Relaxed structures from a DFT study of an N vacancy near the interface of pseudomorphic Al0.25Ga0.75N on GaN(0001)

They can include metastable forms and reference structures, such as a clean host or a free molecule. Learned potentials proposed many of the starting structures, and made any amorphous part.

A periodic cell (Al20Ga140N159, charge +2, net moment 1 μB), relaxed in r2SCAN:
319
Lattice="12.7344 0 0 0 11.0283 0 0 0 25.7721" pbc="T T T"
N -0.001 1.84 0.708
N 3.181 1.838 0.664
N 6.366 1.839 0.71
N 9.551 1.838 0.664
N 1.588 4.594 0.709
N 4.774 4.587 0.709
N 7.958 4.587 0.709
N 11.144 4.594 0.709
N -0.001 7.353 0.664
N 3.176 7.357 0.709
N 6.366 7.352 0.683
N 9.556 7.357 0.709
N 1.591 10.109 0.708
N 4.767 10.113 0.709
N 7.965 10.113 0.709
N 11.141 10.109 0.708
Ga 1.592 0.922 1.322
Ga 4.766 0.928 1.32
Ga 7.966 0.928 1.32
Ga 11.14 0.922 1.322
Ga 3.175 3.666 1.32
Ga 6.366 3.671 1.33
Ga 9.557 3.666 1.32
Ga 12.733 3.674 1.334
Ga 1.579 6.433 1.32
Ga 4.758 6.424 1.282
Ga 7.974 6.424 1.282
Ga 11.153 6.433 1.32
Ga 3.175 9.194 1.331
Ga 6.366 9.209 1.282
Ga 9.556 9.194 1.331
Ga 12.733 9.186 1.322
N 1.591 0.92 3.286
N 4.773 0.92 3.288
N 7.959 0.92 3.288
N 11.14 0.92 3.286
N 3.182 3.675 3.288
N 6.366 3.675 3.296
N 9.55 3.675 3.288
N 12.733 3.676 3.295
N 1.589 6.434 3.288
N 4.764 6.427 3.292
N 7.967 6.427 3.292
N 11.143 6.434 3.288
N 3.181 9.191 3.295
N 6.366 9.201 3.292
N 9.55 9.191 3.295
N 12.733 9.189 3.286
Ga 6.366 7.352 3.654
Ga -0.001 1.838 3.918
Ga 3.177 1.837 3.916
Ga 6.366 1.833 3.917
Ga 9.555 1.837 3.916
Ga 1.587 4.594 3.917
Ga 4.772 4.578 3.909
Ga 7.96 4.578 3.909
Ga 11.144 4.594 3.917
Ga -0.001 7.356 3.915
Ga 3.166 7.36 3.908
Ga 9.566 7.36 3.908
Ga 1.584 10.114 3.918
Ga 4.759 10.118 3.909
Ga 7.973 10.118 3.909
Ga 11.148 10.114 3.918
N -0.001 1.838 5.877
N 3.181 1.835 5.876
N 6.366 1.838 5.88
N 9.551 1.835 5.876
N 1.592 4.597 5.878
N 4.782 4.594 5.873
N 7.95 4.594 5.873
N 11.14 4.598 5.878
N -0.001 7.359 5.876
N 3.186 7.361 5.873
N 9.546 7.361 5.873
N 1.593 10.108 5.878
N 4.77 10.102 5.873
N 7.962 10.102 5.873
N 11.139 10.109 5.878
Ga 1.583 0.917 6.522
Ga 4.766 0.943 6.527
Ga 7.966 0.943 6.527
Ga 11.149 0.917 6.522
Ga 3.159 3.658 6.526
Ga 6.366 3.666 6.535
Ga 9.573 3.658 6.526
Ga 12.733 3.671 6.522
Ga 1.565 6.426 6.526
Ga 11.166 6.426 6.526
Ga 3.168 9.198 6.534
Ga 9.563 9.198 6.534
Ga 12.733 9.197 6.523
Ga 4.62 6.345 6.584
Ga 8.111 6.345 6.583
Ga 6.366 9.365 6.584
N 1.59 0.92 8.471
N 4.775 0.916 8.471
N 7.957 0.916 8.471
N 11.141 0.92 8.471
N 3.185 3.678 8.47
N 6.366 3.673 8.477
N 9.547 3.678 8.47
N 12.733 3.678 8.473
N 1.593 6.434 8.47
N 4.775 6.433 8.476
N 7.957 6.433 8.475
N 11.139 6.434 8.47
N 3.181 9.191 8.477
N 6.366 9.189 8.476
N 9.551 9.191 8.477
N 12.733 9.191 8.471
Ga -0.001 1.839 9.121
Ga 3.177 1.836 9.123
Ga 6.366 1.829 9.129
Ga 9.555 1.836 9.123
Ga 1.589 4.595 9.124
Ga 4.774 4.574 9.138
Ga 7.958 4.574 9.138
Ga 11.143 4.595 9.124
Ga -0.001 7.356 9.122
Ga 3.164 7.363 9.138
Ga 6.366 7.352 9.125
Ga 9.568 7.364 9.138
Ga 1.582 10.116 9.125
Ga 4.755 10.117 9.138
Ga 7.977 10.117 9.138
Ga 11.15 10.116 9.125
N -0.001 1.836 11.068
N 3.184 1.838 11.063
N 6.366 1.835 11.07
N 9.549 1.838 11.064
N 1.594 4.597 11.068
N 4.773 4.597 11.072
N 7.96 4.597 11.072
N 11.138 4.597 11.068
N 3.184 7.349 11.072
N 9.549 7.35 11.072
N -0.001 7.352 11.063
N 6.366 7.352 11.055
N 1.589 10.111 11.069
N 4.777 10.11 11.072
N 7.955 10.11 11.072
N 11.143 10.111 11.069
Ga 1.591 0.921 11.72
Ga 4.772 0.922 11.724
Ga 7.96 0.923 11.724
Ga 11.141 0.921 11.72
Ga -0.001 3.675 11.708
Ga 3.179 3.673 11.723
Ga 6.366 3.674 11.715
Ga 9.553 3.673 11.723
Ga 1.586 6.432 11.723
Ga 4.775 6.434 11.724
Ga 7.957 6.434 11.724
Ga 11.146 6.432 11.723
Ga -0.001 9.189 11.721
Ga 3.179 9.192 11.714
Ga 6.366 9.188 11.725
Ga 9.553 9.192 11.714
N 6.366 3.676 13.649
N 12.733 3.677 13.646
N 3.182 9.19 13.649
N 9.549 9.19 13.649
N 1.622 0.937 13.67
N 4.744 0.936 13.672
N 7.988 0.937 13.672
N 11.11 0.937 13.67
N 3.183 3.641 13.671
N 9.549 3.641 13.671
N 1.56 6.451 13.671
N 4.806 6.452 13.67
N 7.926 6.452 13.67
N 11.172 6.451 13.671
N 6.366 9.153 13.67
N 12.733 9.155 13.67
Ga -0.001 1.839 14.295
Al 3.182 1.838 14.283
Ga 6.366 1.838 14.299
Al 9.55 1.838 14.283
Ga 1.589 4.595 14.296
Ga 4.774 4.595 14.298
Ga 7.958 4.595 14.298
Ga 11.142 4.595 14.296
Al -0.001 7.353 14.283
Ga 3.182 7.353 14.297
Al 6.366 7.352 14.286
Ga 9.55 7.353 14.297
Ga 1.59 10.11 14.296
Ga 4.774 10.109 14.298
Ga 7.958 10.109 14.298
Ga 11.142 10.11 14.296
N 3.183 1.838 16.171
N 9.549 1.838 16.171
N -0.001 1.874 16.245
N 6.366 1.874 16.247
N 1.56 4.577 16.245
N 4.805 4.578 16.246
N 7.927 4.578 16.246
N 11.172 4.577 16.245
N -0.001 7.352 16.171
N 3.183 7.388 16.246
N 6.366 7.352 16.172
N 9.549 7.388 16.246
N 1.622 10.091 16.246
N 4.744 10.091 16.247
N 7.988 10.091 16.247
N 11.11 10.091 16.246
Al 12.733 3.676 16.848
Al 3.182 9.19 16.85
Al 9.55 9.19 16.85
Ga 1.597 0.923 16.853
Ga 4.768 0.923 16.854
Ga 7.964 0.923 16.854
Ga 11.135 0.923 16.853
Ga 3.182 3.669 16.854
Al 6.366 3.676 16.85
Ga 9.55 3.669 16.854
Ga 1.584 6.437 16.854
Ga 4.78 6.437 16.855
Ga 7.952 6.437 16.855
Ga 11.148 6.437 16.854
Ga 6.366 9.183 16.856
Ga 12.733 9.183 16.853
N 6.366 3.676 18.74
N 12.733 3.676 18.738
N 3.182 9.19 18.74
N 9.549 9.19 18.74
N 1.623 0.938 18.807
N 4.741 0.938 18.809
N 7.991 0.938 18.809
N 11.108 0.938 18.807
N 3.183 3.638 18.808
N 9.549 3.638 18.808
N 1.558 6.452 18.808
N 4.807 6.452 18.81
N 7.925 6.452 18.81
N 11.174 6.452 18.808
N 6.366 9.152 18.81
N 12.733 9.152 18.807
Ga -0.001 1.845 19.409
Al 3.182 1.838 19.409
Ga 6.366 1.845 19.41
Al 9.55 1.838 19.409
Ga 1.585 4.592 19.41
Ga 4.779 4.592 19.411
Ga 7.952 4.592 19.411
Ga 11.147 4.592 19.41
Al -0.001 7.353 19.409
Ga 3.182 7.359 19.411
Al 6.366 7.352 19.412
Ga 9.55 7.359 19.411
Ga 1.596 10.106 19.41
Ga 4.768 10.106 19.411
Ga 7.963 10.106 19.411
Ga 11.136 10.106 19.41
N 3.182 1.838 21.3
N 9.55 1.838 21.3
N -0.001 7.352 21.299
N 6.366 7.352 21.305
N -0.001 1.876 21.369
N 6.366 1.876 21.37
N 1.557 4.576 21.369
N 4.807 4.577 21.372
N 7.925 4.577 21.372
N 11.174 4.576 21.369
N 3.183 7.39 21.372
N 9.549 7.39 21.372
N 1.623 10.091 21.369
N 4.742 10.09 21.372
N 7.99 10.09 21.372
N 11.109 10.09 21.369
Ga 1.596 0.923 21.965
Ga 4.767 0.924 21.965
Ga 7.965 0.924 21.965
Ga 11.136 0.923 21.965
Ga 3.181 3.668 21.965
Al 6.366 3.676 21.967
Ga 9.551 3.668 21.965
Al 12.733 3.676 21.967
Ga 1.583 6.436 21.965
Ga 4.78 6.437 21.968
Ga 7.952 6.437 21.968
Ga 11.149 6.436 21.965
Al 3.181 9.191 21.967
Ga 6.366 9.184 21.968
Al 9.551 9.191 21.967
Ga 12.733 9.183 21.965
N 1.625 0.939 23.928
N 4.739 0.94 23.929
N 7.993 0.941 23.929
N 11.107 0.939 23.928
N 3.181 3.635 23.928
N 9.551 3.635 23.928
N 6.366 3.675 23.866
N 12.733 3.676 23.865
N 1.555 6.453 23.928
N 4.809 6.453 23.936
N 7.923 6.453 23.936
N 11.177 6.453 23.928
N 3.181 9.191 23.866
N 6.366 9.15 23.937
N 9.551 9.191 23.866
N 12.733 9.15 23.928
Ga -0.001 1.842 24.519
Al 3.18 1.838 24.529
Ga 6.366 1.84 24.518
Al 9.552 1.838 24.529
Ga 1.585 4.593 24.519
Ga 4.775 4.588 24.513
Ga 7.956 4.588 24.513
Ga 11.146 4.593 24.519
Al -0.001 7.353 24.529
Ga 3.176 7.358 24.513
Al 6.366 7.352 24.529
Ga 9.555 7.358 24.513
Ga 1.591 10.109 24.518
Ga 4.766 10.111 24.513
Ga 7.966 10.111 24.513
Ga 11.141 10.109 24.518

A periodic cell (Al20Ga140N159, net moment 1 μB), relaxed in r2SCAN:
319
Lattice="12.7344 0 0 0 11.0283 0 0 0 25.7721" pbc="T T T"
N 3.176 1.823 0.667
N 6.357 1.831 0.716
N 9.538 1.836 0.673
N 12.724 1.835 0.713
N 1.578 4.586 0.708
N 4.765 4.574 0.699
N 7.944 4.596 0.721
N 11.13 4.589 0.716
N 6.348 7.342 0.663
N 9.529 7.347 0.722
N 12.716 7.347 0.665
N 3.16 7.352 0.698
N 1.583 10.102 0.712
N 4.771 10.095 0.721
N 7.944 10.097 0.724
N 11.13 10.105 0.714
Ga 1.586 0.914 1.338
Ga 4.764 0.909 1.345
Ga 7.954 0.914 1.342
Ga 11.126 0.92 1.341
Ga 3.17 3.656 1.331
Ga 6.357 3.668 1.349
Ga 9.535 3.669 1.346
Ga 12.721 3.671 1.349
Ga 1.569 6.429 1.33
Ga 4.752 6.419 1.3
Ga 11.13 6.431 1.34
Ga 3.174 9.184 1.348
Ga 12.724 9.179 1.338
Ga 7.926 6.437 1.354
Ga 6.356 9.16 1.356
Ga 9.541 9.186 1.354
N 4.708 6.392 3.237
N 1.584 0.911 3.294
N 4.773 0.898 3.305
N 7.953 0.909 3.297
N 11.13 0.923 3.297
N 3.163 3.648 3.286
N 6.361 3.669 3.301
N 9.528 3.681 3.305
N 12.718 3.672 3.3
N 1.561 6.424 3.285
N 7.912 6.449 3.326
N 11.121 6.433 3.294
N 6.361 9.14 3.33
N 3.18 9.185 3.3
N 9.547 9.19 3.302
N 12.727 9.185 3.294
Ga 3.179 1.818 3.936
Ga 6.364 1.831 3.935
Ga 9.539 1.841 3.939
Ga 12.728 1.835 3.932
Ga 1.581 4.586 3.925
Ga 4.753 4.57 3.911
Ga 11.129 4.596 3.934
Ga 3.152 7.343 3.91
Ga 12.715 7.349 3.934
Ga 9.531 7.355 3.936
Ga 1.588 10.103 3.931
Ga 7.953 10.098 3.938
Ga 11.139 10.112 3.933
Ga 7.939 4.61 3.952
Ga 6.264 7.288 3.987
Ga 4.783 10.085 3.951
N 0.009 1.842 5.887
N 3.203 1.814 5.89
N 6.377 1.848 5.89
N 9.549 1.874 5.894
N 1.594 4.588 5.881
N 4.769 4.577 5.865
N 11.142 4.605 5.889
N 7.934 4.687 5.909
N 0.007 7.356 5.888
N 3.176 7.354 5.865
N 9.575 7.376 5.885
N 4.847 10.048 5.909
N 1.613 10.108 5.886
N 7.994 10.134 5.886
N 11.163 10.129 5.888
Ga 4.823 6.454 6.393
Ga 1.599 0.916 6.525
Ga 4.806 0.891 6.526
Ga 7.967 0.937 6.53
Ga 11.145 0.939 6.525
Ga 3.185 3.664 6.519
Ga 6.37 3.694 6.522
Ga 9.535 3.722 6.529
Ga 12.733 3.679 6.523
Ga 1.598 6.426 6.519
Ga 11.15 6.439 6.528
Ga 0.016 9.196 6.523
Ga 3.209 9.185 6.521
Ga 9.577 9.209 6.528
Ga 7.93 6.576 6.562
Ga 6.481 9.107 6.567
N 4.813 6.454 8.396
N 1.6 0.925 8.479
N 4.785 0.923 8.478
N 7.969 0.929 8.483
N 11.15 0.929 8.479
N 0.006 3.683 8.48
N 3.193 3.683 8.471
N 6.377 3.682 8.477
N 9.557 3.688 8.481
N 1.607 6.437 8.472
N 7.975 6.441 8.514
N 11.154 6.442 8.482
N 0.012 9.197 8.477
N 3.195 9.197 8.476
N 6.382 9.206 8.518
N 9.565 9.201 8.486
Ga 0.009 1.844 9.116
Ga 3.194 1.845 9.109
Ga 6.374 1.844 9.117
Ga 9.56 1.85 9.115
Ga 1.602 4.601 9.112
Ga 4.787 4.617 9.084
Ga 7.967 4.601 9.12
Ga 11.149 4.604 9.118
Ga 0.016 7.359 9.112
Ga 3.211 7.353 9.084
Ga 6.379 7.362 9.124
Ga 9.569 7.365 9.129
Ga 1.603 10.114 9.114
Ga 4.784 10.118 9.12
Ga 7.978 10.124 9.131
Ga 11.158 10.12 9.118
N 4.78 4.61 11.049
N 3.198 7.351 11.049
N 0.008 1.841 11.072
N 3.192 1.845 11.063
N 6.373 1.842 11.072
N 9.559 1.845 11.068
N 1.601 4.601 11.067
N 7.968 4.601 11.076
N 11.147 4.603 11.074
N 0.011 7.358 11.065
N 6.372 7.356 11.074
N 9.562 7.358 11.082
N 1.599 10.115 11.07
N 4.783 10.117 11.076
N 7.968 10.119 11.083
N 11.155 10.118 11.074
Ga 1.602 0.925 11.708
Ga 4.78 0.926 11.711
Ga 7.967 0.93 11.715
Ga 11.149 0.927 11.712
Ga 0.008 3.682 11.699
Ga 3.193 3.683 11.7
Ga 6.369 3.685 11.694
Ga 9.557 3.68 11.713
Ga 1.603 6.44 11.701
Ga 4.783 6.439 11.711
Ga 7.965 6.439 11.712
Ga 11.155 6.44 11.713
Ga 0.009 9.194 11.71
Ga 3.192 9.19 11.693
Ga 6.374 9.196 11.711
Ga 9.562 9.198 11.707
N 0.005 3.68 13.646
N 6.368 3.681 13.643
N 3.187 9.191 13.642
N 1.628 0.94 13.668
N 4.748 0.941 13.671
N 7.994 0.943 13.673
N 11.116 0.941 13.672
N 3.189 3.645 13.663
N 9.555 3.644 13.673
N 1.567 6.455 13.664
N 4.809 6.454 13.669
N 7.933 6.455 13.672
N 11.179 6.455 13.672
N 0.005 9.158 13.67
N 6.372 9.158 13.671
N 9.556 9.195 13.653
Ga 0.005 1.842 14.287
Al 3.187 1.843 14.272
Ga 6.37 1.843 14.287
Al 9.555 1.842 14.277
Ga 1.597 4.599 14.283
Ga 4.778 4.598 14.287
Ga 7.961 4.598 14.286
Ga 11.147 4.598 14.288
Al 0.006 7.355 14.273
Ga 3.187 7.355 14.287
Al 6.371 7.356 14.274
Ga 9.556 7.356 14.288
Ga 1.597 10.112 14.285
Ga 4.778 10.112 14.285
Ga 7.963 10.114 14.289
Ga 11.148 10.113 14.29
N 3.184 1.84 16.166
N 9.552 1.84 16.17
N 0.001 1.875 16.243
N 6.368 1.876 16.243
N 1.562 4.579 16.241
N 4.807 4.579 16.243
N 7.928 4.578 16.243
N 11.174 4.579 16.244
N 0.002 7.354 16.167
N 3.184 7.389 16.243
N 6.368 7.354 16.168
N 9.552 7.389 16.245
N 1.624 10.093 16.242
N 4.745 10.093 16.242
N 7.991 10.093 16.245
N 11.113 10.093 16.245
Ga 1.599 0.924 16.847
Ga 4.769 0.924 16.846
Ga 7.965 0.924 16.849
Ga 11.137 0.924 16.849
Al 0.001 3.677 16.843
Ga 3.184 3.67 16.847
Al 6.367 3.677 16.844
Ga 9.551 3.671 16.848
Ga 1.586 6.438 16.848
Ga 4.782 6.438 16.848
Ga 7.953 6.438 16.848
Ga 11.15 6.438 16.848
Ga 0.001 9.184 16.848
Al 3.184 9.191 16.843
Ga 6.367 9.185 16.848
Al 9.551 9.192 16.845
N 6.364 3.675 18.736
N 12.731 3.675 18.735
N 3.181 9.19 18.735
N 9.548 9.19 18.736
N 1.622 0.937 18.804
N 4.74 0.937 18.803
N 7.989 0.938 18.806
N 11.107 0.938 18.806
N 3.18 3.637 18.804
N 9.548 3.637 18.805
N 1.555 6.451 18.805
N 4.805 6.451 18.805
N 7.923 6.452 18.805
N 11.172 6.452 18.805
N 6.364 9.151 18.805
N 12.731 9.151 18.805
Al 3.181 1.836 19.408
Ga 6.364 1.843 19.41
Al 9.547 1.837 19.41
Ga 12.731 1.844 19.41
Ga 1.583 4.59 19.409
Ga 4.778 4.59 19.41
Ga 7.95 4.591 19.41
Ga 11.145 4.591 19.41
Ga 3.18 7.358 19.409
Al 6.364 7.351 19.409
Ga 9.548 7.358 19.41
Al 12.73 7.351 19.409
Ga 1.594 10.105 19.409
Ga 4.767 10.105 19.409
Ga 7.962 10.105 19.411
Ga 11.133 10.105 19.411
N 3.178 1.833 21.297
N 9.544 1.835 21.3
N 6.361 7.349 21.298
N 12.726 7.35 21.298
N 6.362 1.872 21.369
N 12.728 1.873 21.368
N 1.552 4.572 21.366
N 4.802 4.572 21.368
N 7.92 4.573 21.368
N 11.168 4.574 21.369
N 3.177 7.388 21.367
N 9.544 7.388 21.369
N 1.618 10.088 21.367
N 4.737 10.087 21.366
N 7.986 10.087 21.369
N 11.102 10.087 21.37
Ga 1.592 0.92 21.972
Ga 4.763 0.918 21.973
Ga 7.96 0.919 21.976
Ga 11.129 0.92 21.974
Ga 3.176 3.663 21.969
Al 6.362 3.672 21.973
Ga 9.543 3.666 21.975
Al 12.726 3.673 21.973
Ga 1.577 6.433 21.969
Ga 4.775 6.433 21.97
Ga 7.946 6.434 21.972
Ga 11.141 6.434 21.974
Al 3.177 9.189 21.971
Ga 6.361 9.18 21.972
Al 9.543 9.187 21.977
Ga 12.727 9.18 21.972
N 1.617 0.934 23.929
N 4.733 0.932 23.93
N 7.985 0.932 23.934
N 11.098 0.935 23.931
N 3.172 3.627 23.925
N 9.539 3.632 23.932
N 6.362 3.669 23.865
N 12.722 3.671 23.866
N 1.543 6.447 23.924
N 4.798 6.447 23.927
N 7.913 6.448 23.929
N 11.164 6.449 23.931
N 6.358 9.144 23.929
N 12.725 9.146 23.929
N 3.176 9.189 23.863
N 9.54 9.185 23.871
Al 3.175 1.829 24.541
Ga 6.359 1.836 24.535
Al 9.541 1.834 24.545
Ga 12.725 1.838 24.532
Ga 1.578 4.587 24.528
Ga 4.769 4.581 24.522
Ga 7.945 4.591 24.537
Ga 11.135 4.588 24.535
Al 6.356 7.346 24.537
Al 12.721 7.348 24.54
Ga 3.168 7.354 24.521
Ga 9.537 7.351 24.538
Ga 1.586 10.102 24.532
Ga 4.766 10.1 24.537
Ga 7.951 10.1 24.54
Ga 11.129 10.103 24.534

A periodic cell (Al20Ga140N159, charge -2, net moment 1 μB), relaxed in r2SCAN:
319
Lattice="12.7344 0 0 0 11.0283 0 0 0 25.7721" pbc="T T T"
N 3.171 1.811 0.664
N 6.35 1.824 0.716
N 9.529 1.833 0.674
N 12.717 1.829 0.713
N 1.569 4.579 0.702
N 4.755 4.554 0.679
N 7.933 4.596 0.721
N 11.119 4.584 0.716
N 6.333 7.333 0.653
N 9.512 7.342 0.725
N 12.701 7.343 0.661
N 3.139 7.352 0.677
N 1.575 10.096 0.71
N 4.767 10.086 0.72
N 7.932 10.088 0.727
N 11.121 10.101 0.716
Ga 1.58 0.907 1.343
Ga 11.117 0.917 1.348
Ga 3.162 3.646 1.33
Ga 1.556 6.423 1.328
Ga 4.729 6.405 1.277
Ga 11.115 6.428 1.347
Ga 12.716 9.174 1.343
Ga 4.759 0.897 1.356
Ga 7.945 0.905 1.352
Ga 6.35 3.664 1.355
Ga 9.52 3.669 1.359
Ga 12.711 3.667 1.353
Ga 7.903 6.438 1.381
Ga 6.347 9.141 1.382
Ga 3.17 9.178 1.351
Ga 9.531 9.18 1.365
N 4.646 6.354 3.173
N 1.576 0.901 3.294
N 4.773 0.883 3.311
N 7.947 0.904 3.299
N 11.121 0.923 3.3
N 3.145 3.625 3.278
N 6.355 3.666 3.3
N 9.513 3.686 3.312
N 12.706 3.667 3.3
N 1.535 6.415 3.275
N 11.104 6.431 3.294
N 7.88 6.458 3.338
N 6.357 9.11 3.34
N 3.179 9.18 3.297
N 9.543 9.189 3.305
N 12.722 9.181 3.295
Ga 3.177 1.801 3.943
Ga 6.36 1.829 3.944
Ga 9.528 1.845 3.949
Ga 12.724 1.83 3.936
Ga 1.573 4.578 3.924
Ga 4.733 4.557 3.9
Ga 11.117 4.596 3.94
Ga 3.135 7.329 3.898
Ga 12.7 7.343 3.94
Ga 1.589 10.092 3.937
Ga 11.133 10.11 3.94
Ga 7.922 4.631 3.977
Ga 9.508 7.352 3.951
Ga 4.797 10.061 3.975
Ga 7.941 10.086 3.953
Ga 6.171 7.235 4.07
N 4.75 4.549 5.85
N 3.148 7.35 5.849
N 0.016 1.843 5.889
N 3.212 1.793 5.894
N 6.384 1.858 5.895
N 9.556 1.903 5.9
N 1.593 4.58 5.878
N 11.145 4.611 5.893
N 7.924 4.745 5.931
N 0.014 7.356 5.889
N 9.62 7.392 5.888
N 4.896 10.015 5.929
N 1.629 10.104 5.888
N 11.185 10.144 5.891
N 8.032 10.172 5.89
Ga 4.867 6.476 6.251
Ga 1.607 0.909 6.525
Ga 4.827 0.866 6.525
Ga 7.977 0.952 6.533
Ga 11.146 0.953 6.526
Ga 3.188 3.652 6.514
Ga 6.37 3.718 6.516
Ga 12.732 3.68 6.523
Ga 9.518 3.759 6.532
Ga 1.604 6.422 6.515
Ga 11.159 6.446 6.531
Ga 0.03 9.195 6.522
Ga 3.238 9.172 6.513
Ga 9.597 9.222 6.527
Ga 7.908 6.721 6.603
Ga 6.594 9.021 6.604
N 4.84 6.467 8.344
N 1.608 0.927 8.481
N 4.794 0.929 8.48
N 7.98 0.94 8.491
N 11.159 0.935 8.482
N 0.013 3.686 8.482
N 3.2 3.687 8.469
N 6.386 3.688 8.477
N 9.566 3.695 8.486
N 1.62 6.438 8.471
N 11.171 6.447 8.49
N 0.023 9.2 8.479
N 3.208 9.201 8.474
N 9.579 9.209 8.494
N 8.005 6.441 8.563
N 6.396 9.23 8.564
Ga 0.018 1.847 9.115
Ga 3.205 1.85 9.104
Ga 6.381 1.853 9.112
Ga 9.569 1.859 9.114
Ga 1.611 4.604 9.106
Ga 4.798 4.641 9.054
Ga 7.976 4.609 9.122
Ga 11.157 4.611 9.118
Ga 3.241 7.348 9.055
Ga 0.032 7.361 9.11
Ga 6.393 7.369 9.114
Ga 9.586 7.371 9.14
Ga 1.618 10.113 9.11
Ga 4.797 10.124 9.12
Ga 7.99 10.136 9.14
Ga 11.17 10.125 9.117
N 4.786 4.617 11.037
N 3.21 7.353 11.037
N 0.016 1.845 11.074
N 3.199 1.849 11.063
N 6.379 1.846 11.075
N 9.568 1.851 11.073
N 1.608 4.605 11.067
N 7.975 4.6 11.087
N 11.155 4.607 11.079
N 0.021 7.362 11.068
N 6.378 7.36 11.08
N 9.577 7.366 11.098
N 1.607 10.118 11.071
N 4.787 10.124 11.085
N 7.982 10.127 11.098
N 11.166 10.123 11.079
Ga 1.611 0.928 11.704
Ga 4.786 0.93 11.709
Ga 7.975 0.937 11.715
Ga 11.156 0.931 11.711
Ga 0.016 3.685 11.696
Ga 3.204 3.689 11.69
Ga 6.372 3.691 11.687
Ga 9.564 3.684 11.714
Ga 1.617 6.445 11.692
Ga 4.791 6.442 11.703
Ga 7.973 6.443 11.704
Ga 11.167 6.444 11.715
Ga 0.019 9.197 11.708
Ga 3.2 9.19 11.686
Ga 6.381 9.199 11.703
Ga 9.573 9.205 11.712
N 0.011 3.682 13.648
N 6.372 3.684 13.643
N 3.193 9.191 13.642
N 1.633 0.942 13.669
N 4.753 0.944 13.674
N 7.999 0.948 13.679
N 11.121 0.944 13.676
N 3.195 3.647 13.661
N 9.562 3.646 13.678
N 1.574 6.458 13.662
N 4.815 6.456 13.67
N 7.939 6.458 13.674
N 11.187 6.456 13.678
N 0.011 9.16 13.673
N 6.378 9.161 13.673
N 9.564 9.199 13.661
Ga 0.011 1.844 14.284
Al 3.192 1.846 14.267
Ga 6.374 1.847 14.284
Al 9.56 1.845 14.276
Ga 1.603 4.601 14.277
Ga 4.783 4.601 14.283
Ga 7.965 4.601 14.282
Ga 11.154 4.6 14.287
Al 0.013 7.357 14.271
Ga 3.193 7.357 14.283
Al 6.376 7.358 14.268
Ga 9.561 7.357 14.286
Ga 1.604 10.113 14.281
Ga 4.783 10.113 14.279
Ga 7.967 10.117 14.285
Ga 11.155 10.116 14.29
N 3.186 1.842 16.165
N 9.555 1.84 16.172
N 0.003 1.876 16.244
N 6.37 1.877 16.244
N 1.564 4.58 16.24
N 4.809 4.579 16.244
N 7.929 4.579 16.244
N 11.177 4.579 16.246
N 0.005 7.354 16.167
N 3.187 7.39 16.243
N 6.37 7.354 16.166
N 9.554 7.39 16.246
N 1.627 10.094 16.242
N 4.746 10.093 16.242
N 7.993 10.094 16.246
N 11.116 10.094 16.249
Ga 1.601 0.925 16.843
Ga 4.771 0.924 16.842
Ga 7.967 0.925 16.846
Ga 11.139 0.925 16.849
Al 0.003 3.678 16.841
Ga 3.185 3.671 16.844
Al 6.369 3.678 16.842
Ga 9.552 3.671 16.846
Ga 1.589 6.438 16.845
Ga 4.784 6.439 16.844
Ga 7.955 6.438 16.844
Ga 11.152 6.439 16.845
Ga 0.004 9.185 16.846
Al 3.186 9.192 16.84
Ga 6.369 9.185 16.844
Al 9.553 9.192 16.842
N 6.364 3.674 18.734
N 12.73 3.674 18.733
N 3.18 9.189 18.733
N 9.548 9.189 18.735
N 1.621 0.936 18.803
N 4.739 0.936 18.802
N 7.989 0.936 18.805
N 11.106 0.937 18.808
N 3.18 3.635 18.803
N 9.547 3.635 18.805
N 1.554 6.45 18.804
N 4.805 6.45 18.803
N 7.922 6.451 18.804
N 11.172 6.45 18.804
N 6.364 9.15 18.803
N 12.731 9.15 18.805
Al 3.18 1.834 19.406
Ga 6.364 1.841 19.409
Al 9.546 1.836 19.41
Ga 12.731 1.843 19.409
Ga 1.581 4.589 19.407
Ga 4.777 4.589 19.407
Ga 7.949 4.59 19.408
Ga 11.144 4.59 19.409
Ga 3.179 7.357 19.407
Al 6.363 7.35 19.406
Ga 9.546 7.357 19.409
Al 12.729 7.35 19.407
Ga 1.593 10.104 19.407
Ga 4.766 10.104 19.406
Ga 7.961 10.104 19.41
Ga 11.132 10.104 19.411
N 3.175 1.829 21.293
N 9.54 1.833 21.299
N 6.357 7.347 21.294
N 12.72 7.347 21.295
N 6.359 1.868 21.366
N 12.724 1.87 21.367
N 1.546 4.568 21.363
N 4.799 4.568 21.365
N 7.916 4.571 21.365
N 11.164 4.571 21.368
N 3.172 7.386 21.364
N 9.539 7.386 21.367
N 1.614 10.085 21.364
N 4.734 10.084 21.363
N 7.983 10.084 21.368
N 11.097 10.085 21.37
Ga 1.588 0.917 21.973
Ga 4.76 0.915 21.974
Ga 7.956 0.915 21.979
Ga 11.124 0.917 21.977
Ga 3.171 3.659 21.967
Al 6.359 3.668 21.971
Ga 9.538 3.663 21.977
Al 12.721 3.67 21.973
Ga 1.57 6.43 21.966
Ga 4.771 6.43 21.968
Ga 7.941 6.431 21.973
Ga 11.135 6.432 21.976
Al 3.174 9.187 21.969
Ga 6.357 9.177 21.972
Al 9.539 9.184 21.979
Ga 12.723 9.177 21.973
N 1.61 0.929 23.926
N 4.728 0.926 23.928
N 7.98 0.926 23.934
N 11.09 0.932 23.931
N 3.163 3.618 23.918
N 9.532 3.627 23.932
N 6.359 3.662 23.859
N 12.714 3.667 23.863
N 1.531 6.442 23.917
N 4.79 6.441 23.921
N 7.906 6.444 23.924
N 11.154 6.445 23.93
N 6.353 9.139 23.924
N 12.717 9.142 23.927
N 3.17 9.188 23.857
N 9.533 9.18 23.871
Al 3.17 1.822 24.543
Ga 6.353 1.831 24.541
Ga 12.719 1.834 24.537
Ga 1.57 4.581 24.527
Ga 4.763 4.571 24.515
Ga 7.937 4.589 24.544
Ga 11.127 4.584 24.54
Al 6.348 7.342 24.538
Ga 9.526 7.346 24.547
Al 12.711 7.343 24.541
Ga 3.157 7.352 24.514
Ga 1.58 10.097 24.535
Ga 4.761 10.093 24.543
Ga 7.943 10.093 24.549
Ga 11.121 10.099 24.539
Al 9.533 1.831 24.551
